Relaxed structures from a DFT study of these cases:
- bulk wurtzite AlN; stress-free
- bulk fcc Al; stress-free
- a shorted capacitor of wurtzite AlN (0001) between Al(110) electrodes; 8 cation planes thick, fcc Al strained to fit the film, abrupt single-domain model

They can include metastable forms, forms that only their symmetry keeps from distorting, and reference structures, such as a clean host or a free molecule. Many lattices were held, and may come from another functional. Learned potentials proposed many of the starting structures, and made any amorphous part.

A periodic stack of film and electrode (68 Al and 40 N atoms), relaxed in r2SCAN+rVV10 with its third lattice vector free:
108
Lattice="0 5.3705 0 -7.7517 2.6853 0 2.6567 -2.2871 31.0964" pbc="T T T"
Al -6.262 5.342 0.05
N -0.07 0.023 1.773
N -4.707 2.709 1.774
N -1.598 2.713 1.767
N -3.179 5.398 1.766
N -6.265 5.374 1.892
Al -1.62 0.92 2.355
Al -6.265 3.572 2.404
Al -3.159 3.606 2.356
Al -0.073 3.611 2.395
Al -4.705 6.295 2.395
N -1.616 0.916 4.26
N -6.266 3.587 4.292
N -3.164 3.602 4.261
N -0.071 3.605 4.286
N -4.709 6.29 4.286
Al -0.072 0.021 4.873
Al -4.709 2.706 4.873
Al -1.62 2.704 4.861
Al -6.266 5.389 4.857
Al -3.161 5.389 4.862
N -0.068 0.021 6.765
N -4.712 2.705 6.765
N -1.617 2.702 6.758
N -6.266 5.39 6.756
N -3.163 5.388 6.758
Al -6.265 3.601 7.349
Al -0.065 3.598 7.346
Al -4.715 6.283 7.348
Al -1.617 0.915 7.354
Al -3.163 3.6 7.352
N -6.266 3.601 9.246
N -3.164 3.601 9.247
N -0.064 3.6 9.244
N -4.715 6.285 9.246
N -1.615 0.916 9.25
Al -0.063 0.019 9.837
Al -4.715 2.706 9.835
Al -1.614 2.707 9.837
Al -6.265 5.391 9.836
Al -3.165 5.39 9.839
N -0.064 0.02 11.735
N -4.716 2.707 11.732
N -1.615 2.709 11.732
N -6.266 5.393 11.733
N -3.167 5.39 11.737
Al -1.615 0.919 12.319
Al -6.266 3.603 12.323
Al -3.166 3.598 12.326
Al -0.065 3.599 12.326
Al -4.716 6.289 12.324
N -1.614 0.923 14.209
N -6.268 3.606 14.218
N -3.167 3.596 14.225
N -0.063 3.596 14.225
N -4.713 6.291 14.22
Al -0.071 0.023 14.794
Al -4.726 2.709 14.816
Al -1.615 2.704 14.822
Al -6.256 5.394 14.815
Al -3.157 5.392 14.794
N -0.085 0.02 16.679
N -4.751 2.716 16.719
N -1.617 2.71 16.734
N -6.233 5.404 16.718
N -3.139 5.387 16.68
Al -4.671 0.922 17.32
Al -1.613 0.921 17.336
Al 1.444 0.928 17.328
Al -3.186 3.601 17.313
Al -0.048 3.604 17.312
Al 0.294 1.446 19.765
Al -3.577 1.456 19.774
Al -3.611 4.14 19.867
Al 0.269 4.126 19.881
Al -1.66 0.107 21.167
Al -5.521 2.774 21.24
Al -5.541 5.461 21.249
Al -1.663 2.774 21.281
Al -3.598 1.411 22.696
Al 0.28 1.415 22.67
Al -3.584 4.11 22.698
Al 0.269 4.113 22.71
Al -1.649 0.078 24.126
Al -5.539 2.76 24.123
Al -1.65 2.759 24.131
Al -5.551 5.441 24.129
Al -3.593 4.103 25.533
Al -3.605 1.423 25.555
Al 0.26 1.416 25.58
Al 0.295 4.102 25.586
Al -1.719 0.054 27.052
Al 2.253 0.112 27.066
Al 2.275 2.74 27.052
Al -1.702 2.801 27.066
Al 0.533 -1.283 28.511
Al 0.017 1.412 28.512
Al -3.605 1.455 28.502
Al -3.603 4.149 28.85
N 0.99 -1.365 30.384
N -3.606 1.318 30.419
N -0.45 1.319 30.382
N -5.031 3.994 30.398
N -2.181 3.995 30.398
Al -2.032 0.405 30.952
Al 1.125 0.434 30.957
Al -0.585 3.118 30.953
Al 2.572 3.09 30.951
